Relaxed structures: VSi2 on InGaP2(001)

The contact is strained to fit the semiconductor's face, in one or more orientations, and the learned potential PET-MAD chose the terminations. DFT then relaxed each cell, with the semiconductor's middle held.

A periodic cell with two interfaces (Ga24In24P54Si79V41), relaxed in r2SCAN:
222
Lattice="-8.0041 0 0 -4.002 -12.0061 0 3.8849 4.8134 40.7449" pbc="T T T"
P -10.005 -8.004 0
P -6.003 -8.004 0
P -6.003 -4.002 0
P -2.001 -4.002 0
P -6.003 0 0
P -2.001 0 0
In -10.005 -10.005 1.549
In -6.003 -10.005 1.549
In -6.003 -6.003 1.549
In -2.001 -6.003 1.549
In -6.003 -2.001 1.549
In -2.001 -2.001 1.549
P -8.004 -10.005 3.098
P -4.002 -10.005 3.098
P -8.004 -6.003 3.098
P -4.002 -6.003 3.098
P -8.004 -2.001 3.098
P -4.002 -2.001 3.098
Ga -8.004 -8.004 4.406
Ga -4.002 -8.004 4.406
Ga -8.004 -4.002 4.406
Ga -4.002 -4.002 4.406
Ga -4.002 0 4.406
Ga 0 0 4.406
P -10.008 -7.993 5.738
P -6 -8.021 5.721
P -6.003 -4.02 5.709
P -1.999 -4.01 5.728
P -6.006 0.047 5.699
P -1.995 -0.02 5.705
In -5.958 -1.974 7.177
In -10.01 -9.986 7.3
In -5.989 -10.042 7.252
In -6.047 -6.023 7.265
In -1.982 -5.994 7.306
In -2.012 -2.008 7.271
P -7.934 -2.058 8.734
P -7.973 -10.041 8.787
P -4.021 -10.024 8.848
P -4.039 -5.907 8.818
P -4.032 -1.941 8.796
P -7.995 -6.035 8.896
Ga -7.992 -8.109 10.141
Ga -4.065 -7.865 10.074
Ga -7.935 -3.976 10.138
Ga -4.08 -3.884 10.135
Ga 0.074 -0.157 10.057
Ga -3.955 0.025 10.15
P -10.066 -8.657 11.305
P -2.005 -3.762 11.304
P -1.878 0.138 11.387
V -3.998 -9.98 11.575
P -6.022 -7.971 11.604
P -5.954 -0.092 11.595
P -6.006 -3.807 11.664
P -2.016 -5.912 11.811
Si -7.415 -8.749 13.538
Si -8.593 -6.402 13.509
Si -3.426 -6.359 13.541
V -6.056 -1.717 13.468
Si 0.661 0.725 13.544
Si -4.631 0.825 13.504
V -10.049 -8.787 13.618
Si -4.673 -8.722 13.567
V -6.007 -6.353 13.571
Si -7.434 -4.043 13.619
Si -4.612 -4.047 13.614
Si -0.637 -1.664 13.553
Si -3.442 -1.584 13.581
V -2.019 0.75 13.598
V -2.017 -3.966 13.664
V -6.034 -8.79 15.628
V -2.01 -6.401 15.645
Si -7.366 -1.567 15.631
Si -4.693 -1.628 15.635
V -2.028 -1.569 15.625
V -6.018 0.826 15.617
Si -3.388 0.84 15.648
Si -0.658 0.781 15.64
Si -8.667 -8.828 15.661
Si -3.382 -8.763 15.659
Si -4.684 -6.413 15.666
Si -7.367 -6.341 15.659
V -6.019 -4 15.659
Si -0.67 -4.028 15.705
Si -3.369 -3.931 15.7
V -8.015 -7.59 17.729
Si -5.342 -7.594 17.724
Si -2.701 -7.59 17.721
Si -6.702 -5.193 17.733
V -4.019 -5.193 17.74
Si -1.343 -5.201 17.738
Si -5.33 -2.785 17.727
Si -2.699 -2.769 17.735
V -0.012 -2.777 17.737
Si -6.714 -0.386 17.711
V -4.025 -0.388 17.721
Si -1.327 -0.385 17.719
Si -5.337 2.007 17.716
Si -2.708 2.015 17.713
V -0.025 2.009 17.721
Si -7.382 -8.84 19.799
Si -4.661 -8.751 19.799
V -2.019 -8.797 19.797
V -6.019 -6.39 19.804
Si -3.377 -6.441 19.803
Si -8.659 -6.346 19.807
Si -7.382 -4.033 19.803
V -2.018 -3.986 19.803
Si -4.657 -3.938 19.806
V -6.02 -1.583 19.8
Si -3.379 -1.625 19.803
Si -0.658 -1.538 19.802
V -2.02 0.817 19.795
Si 0.624 0.772 19.797
Si -4.656 0.86 19.797
Si -8.664 -8.836 21.898
V -6.023 -8.795 21.893
Si -3.381 -8.759 21.896
Si -7.379 -6.351 21.899
Si -4.656 -6.425 21.894
V -2.016 -6.395 21.894
V -6.021 -3.986 21.895
Si -0.66 -4.028 21.897
Si -3.378 -3.949 21.897
Si -4.655 -1.615 21.896
V -2.015 -1.581 21.895
Si 0.627 -1.544 21.893
V -6.018 0.814 21.89
Si -0.659 0.772 21.893
Si -3.374 0.856 21.896
V -8.017 -7.596 23.975
Si -5.325 -7.596 23.952
Si -2.703 -7.601 23.964
Si -6.709 -5.18 23.974
V -4.019 -5.187 23.982
Si -1.33 -5.193 23.975
Si -5.333 -2.774 23.963
Si -2.718 -2.774 23.958
V -0.02 -2.781 23.969
Si -6.707 -0.38 23.969
V -4.017 -0.376 23.983
Si -1.328 -0.38 23.977
Si -5.328 1.997 23.981
Si -2.703 2.01 23.978
V -0.017 2.003 23.986
V -2.006 -8.788 26.048
Si -4.664 -8.727 26.046
Si -3.377 -6.461 26.045
V -6.032 -6.433 26.015
Si -7.366 -3.975 26.045
Si -4.665 -3.903 26.048
V -2.013 -3.941 26.018
V -6.023 -1.583 26.046
Si -0.684 -1.566 26.048
Si -7.347 -8.823 26.062
Si -0.683 -6.401 26.051
Si -3.36 -1.624 26.064
V -2.005 0.826 26.071
Si 0.629 0.765 26.056
Si -4.65 0.86 26.078
V -2.04 -6.332 28.107
Si -7.34 -6.168 28.058
Si -4.729 -6.144 28.064
Si -3.317 -4.217 28.065
Si -0.709 -4.209 28.059
V -6.029 -4.038 28.103
V -2.012 -1.374 28.118
Si 0.659 -1.332 28.077
Si -4.658 -1.239 28.103
P -0.716 0.822 28.148
Si -4.65 2.905 28.096
Si 0.669 2.942 28.083
V -2.002 3.018 28.11
V -6.056 0.816 28.191
Si -3.336 0.822 28.282
P -8.041 -7.571 29.623
P -4.026 -7.592 29.595
P -4.059 -2.799 29.591
P -0.04 -2.777 29.625
In -2.072 -5.404 30.722
In -6.089 -4.968 30.719
In -2.132 -0.941 30.84
In -6.144 -0.665 30.79
In 1.894 2.29 30.79
In -2.126 2.581 30.839
P -4.089 -5.196 32.337
P -0.086 -5.179 32.351
P -4.165 -1.112 32.42
P -0.106 -1.095 32.439
P -4.15 2.733 32.433
P -0.09 2.734 32.424
Ga -8.109 -7.193 33.673
Ga -4.106 -7.199 33.668
Ga -4.114 -3.186 33.666
Ga -0.111 -3.173 33.676
Ga -4.139 0.809 33.797
Ga -0.135 0.821 33.804
P -6.108 -7.202 35.002
P -2.108 -7.19 35.007
P -6.113 -3.192 35.007
P -2.115 -3.181 35.003
P -2.136 0.812 35.078
P 1.869 0.812 35.085
In -6.12 -5.192 36.58
In -2.118 -5.192 36.58
In -6.12 -1.19 36.58
In -2.118 -1.19 36.58
In -2.118 2.812 36.58
In 1.884 2.812 36.58
P -4.119 -5.192 38.129
P -0.117 -5.192 38.129
P -4.119 -1.19 38.129
P -0.117 -1.19 38.129
P -4.119 2.812 38.129
P -0.117 2.812 38.129
Ga -8.121 -7.193 39.437
Ga -4.119 -7.193 39.437
Ga -4.119 -3.191 39.437
Ga -0.117 -3.191 39.437
Ga -4.119 0.811 39.437
Ga -0.117 0.811 39.437

A periodic cell with two interfaces (Ga28In28P63Si108V55), relaxed in r2SCAN:
282
Lattice="4.002 8.0041 0 -12.0061 4.002 0 2.2893 -0.0495 43.515" pbc="T T T"
P -10.005 4.002 0
P -6.003 4.002 0
P -2.001 4.002 0
P 2.001 4.002 0
P -6.003 8.004 0
P -2.001 8.004 0
P 2.001 8.004 0
In -2.001 2.001 1.549
In -10.005 6.003 1.549
In -6.003 6.003 1.549
In -2.001 6.003 1.549
In 2.001 6.003 1.549
In -6.003 10.005 1.549
In -2.001 10.005 1.549
P -4.002 2.001 3.098
P 0 2.001 3.098
P -8.004 6.003 3.098
P -4.002 6.003 3.098
P 0 6.003 3.098
P -8.004 10.005 3.098
P -4.002 10.005 3.098
Ga -8.004 4.002 4.406
Ga -4.002 4.002 4.406
Ga 0 4.002 4.406
Ga -8.004 8.004 4.406
Ga -4.002 8.004 4.406
Ga 0 8.004 4.406
Ga 4.002 8.004 4.406
P -6.029 4.014 5.734
P -2.005 3.997 5.668
P 2.006 3.97 5.71
P 1.987 7.958 5.693
P -2.002 8.061 5.71
P -10.004 3.978 5.758
P -6.004 8.029 5.751
In -2.103 1.98 7.167
In -1.963 6.018 7.164
In -9.989 5.991 7.308
In -6.072 6.017 7.307
In 2.021 5.96 7.258
In -2.11 10.043 7.33
In -5.981 10.002 7.392
P -0.124 2.035 8.692
P -3.936 5.901 8.689
P -4.039 1.98 8.79
P -0.009 5.95 8.779
P -8.038 6.06 8.896
P -8.056 10.152 8.903
P -4.003 9.856 9.03
Ga -0.08 3.949 10.047
Ga -3.94 3.983 10.034
Ga -0.019 7.963 10.028
Ga -3.955 7.747 10.145
Ga -8.109 8.124 10.052
Ga 3.92 8.195 10.158
Ga -7.924 2.991 11.179
P -10.015 4.417 11.333
P 1.812 3.622 11.382
P -5.794 4.416 11.399
V -7.978 5.842 11.437
P -1.865 7.475 11.43
P -6.074 7.61 11.351
P 1.838 8.425 11.428
P -2.029 3.952 11.789
Si -5.919 8.791 13.245
Si -6.215 11.216 13.248
V -2.899 1.853 13.345
Si -5.518 3.153 13.269
Si 1.452 4.789 13.261
V -10.291 5.915 13.259
V -5.79 6.008 13.278
V -1.163 6.055 13.343
Si 1.156 7.229 13.265
Si -1.231 8.703 13.257
Si -0.506 0.502 13.374
Si -0.585 2.953 13.351
Si -7.856 4.483 13.403
Si -3.462 4.949 13.373
Si -8.167 7.41 13.357
Si -3.594 7.417 13.374
V 3.63 5.974 13.536
V -3.693 9.928 13.542
Si 0.496 1.316 15.443
Si -1.881 2.622 15.399
V -9.035 3.92 15.441
V -4.354 3.942 15.415
V 0.305 3.964 15.406
Si -6.868 5.328 15.444
Si -2.173 5.293 15.407
Si -9.204 6.586 15.41
Si 0.102 6.589 15.426
V -2.351 7.957 15.431
V 2.288 7.952 15.428
Si -0.163 9.318 15.43
Si -6.501 2.58 15.492
Si 2.446 5.325 15.489
Si -4.558 6.59 15.453
V -7.04 7.98 15.454
Si -4.89 9.306 15.508
Si -7.184 10.594 15.504
Si -1.808 1.312 17.513
Si -4.261 2.599 17.517
Si 0.408 2.612 17.518
V 2.635 3.948 17.534
V -6.709 3.957 17.545
V -2.037 3.951 17.505
Si -9.146 5.305 17.528
Si -4.482 5.29 17.525
Si 0.186 5.305 17.513
Si -6.937 6.606 17.54
Si -2.265 6.594 17.517
Si 2.408 6.626 17.544
V -0.035 7.955 17.535
Si -2.483 9.281 17.546
V -4.716 7.941 17.562
V 4.644 7.967 17.557
Si -7.153 9.299 17.554
Si -4.924 10.615 17.555
Si -0.6 0.661 19.607
V -3.036 1.947 19.594
V 1.628 1.952 19.596
Si -5.481 3.241 19.606
Si -0.82 3.256 19.598
Si -3.255 4.645 19.601
Si -7.932 4.657 19.615
Si 1.403 4.66 19.601
V -5.705 5.949 19.602
V -1.041 5.953 19.595
V 3.628 5.954 19.611
Si -3.475 7.237 19.612
Si -8.158 7.252 19.616
Si 1.178 7.252 19.606
Si -5.927 8.657 19.62
Si -1.253 8.65 19.609
V -3.702 9.951 19.613
Si -6.154 11.252 19.618
Si 0.46 1.316 21.713
Si -6.54 2.586 21.717
Si -1.874 2.589 21.708
V -9.043 3.951 21.726
V -4.373 3.951 21.719
V 0.294 3.952 21.715
Si -6.875 5.319 21.72
Si -2.208 5.319 21.712
Si 2.459 5.315 21.713
Si -9.214 6.585 21.717
Si -4.541 6.585 21.719
Si 0.123 6.588 21.713
V -7.044 7.954 21.725
V -2.37 7.952 21.721
V 2.291 7.955 21.716
Si -4.872 9.319 21.723
Si -0.202 9.322 21.717
Si -7.212 10.587 21.722
Si -1.814 1.301 23.801
Si -4.285 2.607 23.813
Si 0.392 2.606 23.806
V -6.711 3.949 23.816
V -2.046 3.953 23.812
V 2.628 3.951 23.813
Si -9.146 5.299 23.812
Si -4.48 5.295 23.814
Si 0.19 5.297 23.805
Si -6.944 6.608 23.817
Si -2.279 6.604 23.81
Si 2.397 6.603 23.802
V -4.712 7.953 23.818
V -0.043 7.955 23.813
V 4.627 7.953 23.815
Si -7.14 9.298 23.817
Si -2.48 9.301 23.811
Si -4.942 10.607 23.815
Si -0.608 0.65 25.874
V -3.043 1.956 25.864
V 1.626 1.957 25.869
Si -5.496 3.255 25.902
Si -0.823 3.257 25.88
Si -7.938 4.647 25.891
Si 1.404 4.646 25.881
Si -3.261 4.652 25.898
V -1.045 5.945 25.867
V 3.624 5.947 25.866
V -5.712 5.951 25.876
Si -8.164 7.253 25.899
Si -3.486 7.255 25.89
Si 1.189 7.252 25.874
Si -5.928 8.649 25.903
Si -1.27 8.653 25.889
V -3.71 9.954 25.876
Si -6.154 11.256 25.891
Si 0.47 1.296 27.935
Si 0.111 6.605 27.934
Si -1.885 2.623 27.972
V -9.045 3.948 28.039
V -4.381 3.958 28.03
V 0.29 3.951 28.004
Si -6.876 5.32 27.977
Si -2.217 5.333 28.024
Si 2.466 5.279 27.973
Si -9.208 6.571 28.025
Si -4.548 6.584 27.975
V -7.042 7.945 28.031
V -2.38 7.956 28.038
V 2.291 7.953 28.034
Si -4.866 9.326 27.996
Si -0.208 9.339 27.961
Si -7.215 10.568 27.963
Si -2.555 10.583 27.997
Si 0.432 2.501 30.041
V -6.721 3.959 29.996
Si 0.15 5.4 30.039
V -4.701 7.945 29.993
V 0.046 7.956 29.971
V 4.537 7.95 29.971
Si -1.866 1.386 30.054
Si -4.238 2.592 30.104
V -1.942 3.942 30.088
V 2.522 3.961 30.088
Si -4.556 5.36 30.122
Si -6.868 6.546 30.125
Si 2.446 6.516 30.055
Si -7.186 9.31 30.105
Si -9.263 5.276 30.171
Si -2.162 6.63 30.173
Si -2.416 9.302 30.167
Si -5.005 10.604 30.168
P -3.587 3.953 31.928
P 0.286 3.951 31.882
P -7.844 7.951 31.929
P -7.966 3.919 31.979
P -3.464 7.982 31.979
P 0.883 7.948 32.138
P 3.698 7.958 32.138
In -3.66 1.958 33.624
In 0.195 1.964 33.639
In -7.767 5.941 33.592
In 0.382 5.938 33.639
In 4.237 5.944 33.624
In -3.663 5.962 33.592
In -3.712 9.953 33.602
P -5.715 5.953 35.114
P -5.731 9.936 35.143
P -1.696 9.973 35.144
P 2.247 1.953 35.162
P -1.67 5.951 35.162
P -1.73 2.007 35.268
P 2.307 5.896 35.268
Ga -9.727 3.937 36.464
Ga 2.284 3.913 36.536
Ga -5.708 3.962 36.467
Ga -1.708 3.99 36.536
Ga -5.721 7.944 36.467
Ga -1.703 7.967 36.464
Ga 2.289 7.954 36.506
P -7.719 3.953 37.775
P -3.726 3.967 37.804
P 0.288 3.952 37.829
P -7.704 7.94 37.803
P -3.71 7.953 37.775
P 0.282 7.956 37.799
P 4.296 7.952 37.798
In -3.714 1.951 39.35
In 0.288 1.951 39.35
In -7.716 5.953 39.35
In -3.714 5.953 39.35
In 0.288 5.953 39.35
In 4.29 5.953 39.35
In -3.714 9.956 39.35
P -1.713 1.951 40.899
P 2.289 1.951 40.899
P -5.715 5.953 40.899
P -1.713 5.953 40.899
P 2.289 5.953 40.899
P -5.715 9.956 40.899
P -1.713 9.956 40.899
Ga -9.717 3.952 42.207
Ga -5.715 3.952 42.207
Ga -1.713 3.952 42.207
Ga 2.289 3.952 42.207
Ga -5.715 7.955 42.207
Ga -1.713 7.955 42.207
Ga 2.289 7.955 42.207

A periodic cell with two interfaces (Ga28In28P63Si107V56), relaxed in r2SCAN:
282
Lattice="-8.0041 4.002 0 -4.002 -12.0061 0 0.3359 3.1123 43.4149" pbc="T T T"
P -10.005 -8.004 0
P -6.003 -8.004 0
P -10.005 -4.002 0
P -6.003 -4.002 0
P -2.001 -4.002 0
P -6.003 0 0
P -2.001 0 0
In -6.003 -10.005 1.549
In -10.005 -6.003 1.549
In -6.003 -6.003 1.549
In -10.005 -2.001 1.549
In -6.003 -2.001 1.549
In -2.001 -2.001 1.549
In -6.003 2.001 1.549
P -4.002 -10.005 3.098
P -8.004 -6.003 3.098
P -4.002 -6.003 3.098
P -8.004 -2.001 3.098
P -4.002 -2.001 3.098
P -8.004 2.001 3.098
P -4.002 2.001 3.098
Ga -8.004 -8.004 4.406
Ga -4.002 -8.004 4.406
Ga -8.004 -4.002 4.406
Ga -4.002 -4.002 4.406
Ga -8.004 0 4.406
Ga -4.002 0 4.406
Ga -8.004 4.002 4.406
P -10.036 -7.988 5.726
P -5.978 -8.027 5.698
P -10.017 -4.026 5.716
P -5.997 -3.992 5.69
P -2.007 -4 5.702
P -6.022 -0.009 5.711
P -1.984 -0.013 5.706
In -5.963 -6.005 7.207
In -10.025 -2.005 7.243
In -5.881 -10.028 7.266
In -10.058 -6.002 7.334
In -6.033 -2.013 7.269
In -2.036 -2.006 7.267
In -6.092 2.001 7.26
P -3.987 2.016 8.618
P -7.955 -6.139 8.73
P -4.012 -5.802 8.811
P -8.048 -2.276 8.792
P -4.027 -1.87 8.812
P -8.084 1.692 8.827
P -4.003 -9.94 8.959
Ga -7.955 -8.121 9.998
Ga -4.064 -7.811 10.013
Ga -4.01 0.177 10.029
Ga -8.075 -4.269 10.113
Ga -8.018 -0.338 10.066
Ga -4.072 -3.808 10.152
Ga -8.105 2.681 10.986
P -10.001 -8.044 11.2
P -5.995 0.102 11.311
V -3.767 -10.578 11.439
P -5.991 -8.188 11.423
P -10.14 -4.374 11.356
P -6.105 -3.986 11.435
P -2 0.316 11.422
P -2.01 -3.956 11.458
Si -7.009 -2.749 13.223
Si -6.986 1.775 13.212
V -5.62 -9.756 13.329
Si -7.045 -7.428 13.307
Si -3.039 -4.898 13.326
V -1.565 -2.332 13.281
Si -4.299 -7.193 13.431
Si -10.99 -5.412 13.375
Si -8.239 -5.249 13.443
V -9.69 -3.104 13.411
Si -4.263 -2.611 13.433
Si -3.074 -0.163 13.385
Si -4.272 2.086 13.408
V -9.687 -7.789 13.476
V -5.633 -5.049 13.508
Si -8.264 -0.572 13.452
V -5.639 -0.417 13.499
Si -0.237 0.049 13.479
Si -8.302 1.69 15.426
Si -4.336 -9.635 15.458
Si -8.284 -7.629 15.494
V -5.679 -7.399 15.486
Si -2.977 -7.182 15.493
V -9.662 -5.419 15.484
Si -7 -5.169 15.523
Si -4.283 -4.943 15.514
Si -8.3 -2.964 15.453
V -5.666 -2.772 15.476
Si -2.94 -2.517 15.455
V -9.649 -0.749 15.476
Si -6.992 -0.523 15.527
Si -4.288 -0.307 15.531
V -1.663 -0.085 15.48
V -5.653 1.893 15.482
Si -2.977 2.151 15.455
Si -6.958 4.15 15.524
Si -6.359 -8.638 17.549
V -3.661 -8.421 17.544
Si -8.959 -4.18 17.549
Si -2.36 -1.296 17.545
Si -8.949 0.488 17.538
Si -0.946 1.147 17.539
V -7.665 2.912 17.537
Si -4.954 3.147 17.549
Si -10.35 -6.62 17.564
V -7.655 -6.411 17.562
Si -4.96 -6.197 17.553
Si -2.349 -5.951 17.55
Si -6.345 -3.953 17.571
V -3.648 -3.732 17.557
V -7.665 -1.753 17.559
Si -4.962 -1.541 17.556
Si -6.342 0.712 17.568
V -3.645 0.939 17.553
Si -0.29 0.091 19.648
Si -7.023 -7.583 19.66
Si -4.286 -7.243 19.655
Si -11.032 -5.582 19.658
Si -8.295 -5.239 19.658
V -5.657 -5.079 19.668
Si -3.024 -4.914 19.659
V -9.659 -3.074 19.666
Si -7.03 -2.912 19.667
Si -4.289 -2.571 19.663
V -1.654 -2.41 19.657
Si -8.297 -0.571 19.655
V -5.658 -0.409 19.666
Si -3.021 -0.244 19.655
Si -7.028 1.756 19.661
Si -4.29 2.1 19.658
V -1.656 2.254 19.66
V -5.656 4.262 19.664
Si -4.311 -9.64 21.75
V -9.661 -5.411 21.749
Si -4.309 -0.306 21.749
V -1.658 -0.08 21.747
Si -7.011 4.149 21.747
Si -8.314 -7.643 21.751
V -5.658 -7.413 21.752
Si -3.006 -7.187 21.754
Si -7.009 -5.187 21.752
Si -4.31 -4.974 21.754
Si -8.315 -2.973 21.757
V -5.659 -2.746 21.754
Si -3.003 -2.52 21.753
V -9.661 -0.745 21.753
Si -7.01 -0.52 21.751
Si -8.318 1.691 21.755
V -5.659 1.924 21.751
Si -3.003 2.151 21.751
Si -6.365 -8.632 23.825
V -3.663 -8.416 23.824
Si -10.361 -6.635 23.814
V -7.664 -6.418 23.822
Si -4.961 -6.191 23.825
Si -8.96 -4.2 23.823
Si -6.362 -3.969 23.826
V -3.66 -3.743 23.824
Si -10.362 -1.961 23.823
V -7.66 -1.745 23.826
Si -4.959 -1.52 23.826
Si -2.36 -1.297 23.82
Si -8.96 0.461 23.833
Si -6.362 0.698 23.819
V -3.657 0.924 23.818
Si -0.958 1.14 23.811
V -7.657 2.923 23.82
Si -4.956 3.139 23.824
Si -7.028 -7.578 25.94
Si -4.321 -7.255 25.931
Si -11.03 -5.596 25.922
Si -8.288 -5.242 25.933
Si -3.031 -4.926 25.931
V -9.667 -3.085 25.915
Si -7.006 -2.899 25.927
Si -4.312 -2.589 25.927
V -1.657 -2.408 25.918
Si -3.032 -0.251 25.925
Si -7.015 1.755 25.927
Si -4.303 2.078 25.935
V -1.648 2.259 25.92
Si -8.299 4.096 25.917
V -5.662 4.254 25.924
V -5.662 -5.08 25.961
Si -8.258 -0.553 25.967
V -5.669 -0.409 25.956
Si -4.29 -9.614 28.017
Si -8.34 -7.661 28.009
Si -3.021 -7.239 27.968
V -9.646 -5.423 28.009
Si -6.999 -5.193 28.05
Si -4.326 -4.952 28.045
Si -8.29 -2.891 27.959
Si -3.02 -2.564 27.97
V -9.677 -0.736 28.008
Si -4.349 -0.305 28.018
V -1.687 -0.092 28
Si -8.3 1.724 27.983
Si -2.974 2.172 27.98
Si -7.04 4.094 27.995
V -5.694 -7.414 28.084
V -5.652 -2.741 28.053
V -5.623 1.909 28.058
Si -6.959 -0.445 28.169
V -3.503 0.883 29.932
V -7.832 -6.393 29.98
Si -8.982 -4.09 30.026
V -3.497 -3.795 30.044
Si -10.34 -2.056 30.022
Si -8.836 0.551 30.039
Si -0.931 1.151 30.008
Si -6.379 5.299 30.025
V -3.555 -8.442 30.091
Si -4.74 -6.283 30.081
Si -6.595 -3.854 30.101
V -7.807 -1.701 30.088
Si -2.381 -1.456 30.094
V -7.712 2.932 30.113
Si -4.813 -1.508 30.157
Si -4.819 3.101 30.221
Si -2.45 3.313 30.219
V -6.188 0.866 30.442
P -5.327 -4.763 31.728
P -9.741 -5.207 31.861
P -6.25 -1.214 31.878
P -9.677 -0.854 31.867
P -5.143 -8.619 32.022
P -1.433 -0.656 31.95
P -6.181 2.918 31.977
In -9.698 -2.997 33.39
In -1.619 -2.775 33.441
In -5.71 0.884 33.457
In -1.619 1.346 33.496
In -5.647 -6.728 33.571
In -5.734 4.92 33.587
In -5.632 -2.929 33.654
P -3.676 1.103 34.981
P -7.685 -6.905 35.059
P -3.622 -6.867 35.096
P -7.728 -2.943 35.061
P -3.58 -2.886 35.082
P -7.667 1.068 35.075
P -7.704 5.102 35.146
Ga -3.673 -8.877 36.408
Ga -7.698 -4.905 36.4
Ga -3.625 -4.889 36.41
Ga -7.676 -0.922 36.378
Ga -3.646 -0.872 36.37
Ga -7.671 3.074 36.402
Ga -3.679 3.084 36.362
P -9.681 -4.89 37.711
P -5.666 -4.894 37.679
P -9.649 -0.891 37.715
P -5.658 -0.89 37.674
P -1.667 -0.894 37.699
P -5.663 3.111 37.69
P -1.686 3.106 37.687
In -5.667 -6.893 39.25
In -9.669 -2.891 39.25
In -5.667 -2.891 39.25
In -1.665 -2.891 39.25
In -5.667 1.111 39.25
In -1.665 1.111 39.25
In -5.667 5.113 39.25
P -7.668 -6.893 40.799
P -3.666 -6.893 40.799
P -7.668 -2.891 40.799
P -3.666 -2.891 40.799
P -7.668 1.111 40.799
P -3.666 1.111 40.799
P -7.668 5.113 40.799
Ga -3.666 -8.894 42.107
Ga -7.668 -4.892 42.107
Ga -3.666 -4.892 42.107
Ga -7.668 -0.89 42.107
Ga -3.666 -0.89 42.107
Ga -7.668 3.112 42.107
Ga -3.666 3.112 42.107
